Relaxed structures: FrCuCl3

One point defect at a time was put into FrCuCl3: Cl vacancy (5-fold site); Cu vacancy. The perfect cell has 30 atoms. Its lattice was held, and the atoms relaxed.

FrCuCl3 (C2/c), spin-polarized, relaxed in r2SCAN:
{"group": "C2/c", "cell": {"a": 7.422, "b": 12.544, "c": 6.186, "beta": 94.52}, "sites": [["Cl", "4e", 0, 0.1404, 0.25], ["Cl", "8f", 0.2311, 0.0815, 0.7087], ["Cu", "4a", 0, 0, 0], ["Fr", "4e", 0, 0.3386, 0.75]]}

FrCuCl3 (C2/c), spin-polarized, relaxed in PBEsol:
{"group": "C2/c", "cell": {"a": 7.289, "b": 12.326, "c": 6.11, "beta": 94.42}, "sites": [["Cl", "4e", 0, 0.1411, 0.25], ["Cl", "8f", 0.2336, 0.0826, 0.7084], ["Cu", "4a", 0, 0, 0], ["Fr", "4e", 0, 0.339, 0.75]]}

FrCuCl3 (C2/c), spin-polarized, relaxed in r2SCAN+D3(BJ):
{"group": "C2/c", "cell": {"a": 7.336, "b": 12.386, "c": 6.109, "beta": 94.77}, "sites": [["Cl", "4e", 0, 0.1433, 0.25], ["Cl", "8f", 0.2342, 0.0821, 0.7126], ["Cu", "4a", 0, 0, 0], ["Fr", "4e", 0, 0.3379, 0.75]]}

A neutral Cl vacancy (5-fold site) in FrCuCl3 (C2/c), 30-atom cell, spin-polarized, relaxed in r2SCAN:
29
Lattice="3.3471 -6.2719 6.1006 3.3471 6.2719 6.1006 -7.7841 0 6.3245" pbc="T T T"
Cu -0.086 0.022 0.116
Cu -0.392 -0.138 2.906
Cl -0.119 -1.739 4.607
Cl -1.638 1.014 4.664
Cu -0.373 -0.118 6.262
Cl 1.379 -1.004 7.436
Fr -4.134 2.06 7.632
Fr -0.444 -4.259 7.665
Cl -0.472 1.757 7.675
Cl 1.257 5.075 7.71
Cl 3.259 -4.449 7.779
Fr 3.279 2.057 7.8
Cl -6.304 -0.95 7.913
Cl -2.181 -1.021 7.899
Cu -0.578 0.035 9.248
Cl 1.05 1.068 10.537
Cl -2.553 -5.266 10.634
Fr 3.064 -1.902 10.701
Fr -0.6 4.245 10.732
Cl -0.661 -1.746 10.777
Fr -4.275 -2.099 10.946
Cl 5.078 1.089 10.946
Cl -4.297 4.516 10.966
Cl -2.422 1.03 11.106
Cu -0.764 0.006 12.36
Cl 0.883 -1.023 13.587
Cl -0.824 1.753 13.936
Cl -2.525 -1.04 14.236
Cu -0.888 -0.006 15.508

A neutral Cl vacancy (5-fold site) in FrCuCl3 (C2/c), 30-atom cell, spin-polarized, relaxed in PBEsol:
29
Lattice="3.2915 -6.1629 6.0283 3.2915 6.1629 6.0283 -7.6399 0 6.2415" pbc="T T T"
Cu -0.073 0.033 0.106
Cu -0.396 -0.143 2.853
Cl -0.107 -1.72 4.548
Cl -1.589 1.003 4.595
Cu -0.368 -0.128 6.203
Cl 1.383 -1.005 7.35
Fr -4.051 2.027 7.516
Fr -0.431 -4.189 7.575
Cl -0.454 1.743 7.578
Cl 1.209 4.966 7.626
Cl 3.206 -4.354 7.674
Fr 3.225 2.013 7.716
Cl -2.15 -1.01 7.794
Cl -6.177 -0.938 7.813
Cu -0.567 0.04 9.137
Cl 1.055 1.062 10.404
Cl -2.487 -5.165 10.516
Fr 3.02 -1.857 10.574
Cl -0.639 -1.727 10.645
Fr -0.578 4.171 10.6
Fr -4.187 -2.056 10.811
Cl 4.974 1.083 10.822
Cl -4.22 4.433 10.839
Cl -2.384 1.024 10.963
Cu -0.745 0.003 12.21
Cl 0.9 -1.013 13.421
Cl -0.8 1.731 13.77
Cl -2.484 -1.038 14.06
Cu -0.86 -0.008 15.317

A neutral Cl vacancy (5-fold site) in FrCuCl3 (C2/c), 30-atom cell, spin-polarized, relaxed in r2SCAN+D3(BJ):
29
Lattice="3.2951 -6.1932 6.0158 3.2951 6.1932 6.0158 -7.7065 0 6.2605" pbc="T T T"
Cu -0.084 0.011 0.116
Cu -0.381 -0.125 2.883
Cl -0.146 -1.747 4.556
Cl -1.695 0.998 4.606
Cu -0.395 -0.11 6.179
Cl 1.357 -0.988 7.348
Fr -0.454 -4.196 7.576
Cl -0.475 1.768 7.574
Fr -4.105 2.039 7.577
Cl 1.23 5.012 7.588
Cl 3.222 -4.361 7.685
Fr 3.227 2.041 7.665
Cl -2.195 -1.015 7.792
Cl -6.205 -0.939 7.841
Cu -0.586 0.031 9.135
Cl 1.043 1.055 10.423
Cl -2.534 -5.196 10.532
Fr 3.01 -1.914 10.547
Cl -0.666 -1.764 10.641
Fr -0.623 4.187 10.612
Fr -4.252 -2.07 10.808
Cl 4.98 1.074 10.776
Cl -4.269 4.413 10.827
Cl -2.431 1.024 10.934
Cu -0.777 0.008 12.202
Cl 0.863 -1.011 13.443
Cl -0.84 1.775 13.754
Cl -2.544 -1.022 14.025
Cu -0.911 -0.003 15.31

A neutral Cu vacancy in FrCuCl3 (C2/c), 30-atom cell, spin-polarized, relaxed in PBEsol (doubtful):
{"group": "P-1", "cell": {"a": 9.228, "b": 9.228, "c": 9.865, "alpha": 82.12, "beta": 82.12, "gamma": 83.8}, "sites": [["Cl", "2i", 0.0447, 0.9053, 0.7746], ["Cl", "2i", 0.0848, 0.2821, 0.917], ["Cl", "2i", 0.1196, 0.3711, 0.2537], ["Cl", "2i", 0.2569, 0.9318, 0.1079], ["Cl", "2i", 0.2705, 0.4384, 0.5874], ["Cl", "2i", 0.2746, 0.0984, 0.4335], ["Cl", "2i", 0.3938, 0.2302, 0.0676], ["Cl", "2i", 0.3973, 0.5518, 0.2516], ["Cl", "2i", 0.4422, 0.7283, 0.5772], ["Cu", "1h", 0.5, 0.5, 0.5], ["Cu", "2i", 0.169, 0.1637, 0.1314], ["Cu", "2i", 0.3323, 0.3257, 0.3477], ["Fr", "2i", 0.0707, 0.7547, 0.4032], ["Fr", "2i", 0.2533, 0.5931, 0.9235], ["Fr", "2i", 0.4003, 0.0831, 0.7585]]}

A neutral Cu vacancy in FrCuCl3 (C2/c), 30-atom cell, spin-polarized, relaxed in r2SCAN+D3(BJ):
{"group": "P-1", "cell": {"a": 9.241, "b": 9.241, "c": 9.929, "alpha": 82.32, "beta": 82.32, "gamma": 84.16}, "sites": [["Cl", "2i", 0.0621, 0.9041, 0.7396], ["Cl", "2i", 0.0891, 0.2491, 0.9543], ["Cl", "2i", 0.1074, 0.4019, 0.2486], ["Cl", "2i", 0.2464, 0.9333, 0.1056], ["Cl", "2i", 0.2597, 0.1068, 0.3892], ["Cl", "2i", 0.2686, 0.4341, 0.5846], ["Cl", "2i", 0.4046, 0.2418, 0.0807], ["Cl", "2i", 0.4047, 0.5696, 0.2514], ["Cl", "2i", 0.4457, 0.7302, 0.5814], ["Cu", "1h", 0.5, 0.5, 0.5], ["Cu", "2i", 0.167, 0.1624, 0.162], ["Cu", "2i", 0.3346, 0.3402, 0.3257], ["Fr", "2i", 0.0763, 0.7508, 0.4135], ["Fr", "2i", 0.2545, 0.5933, 0.9181], ["Fr", "2i", 0.3987, 0.083, 0.762]]}
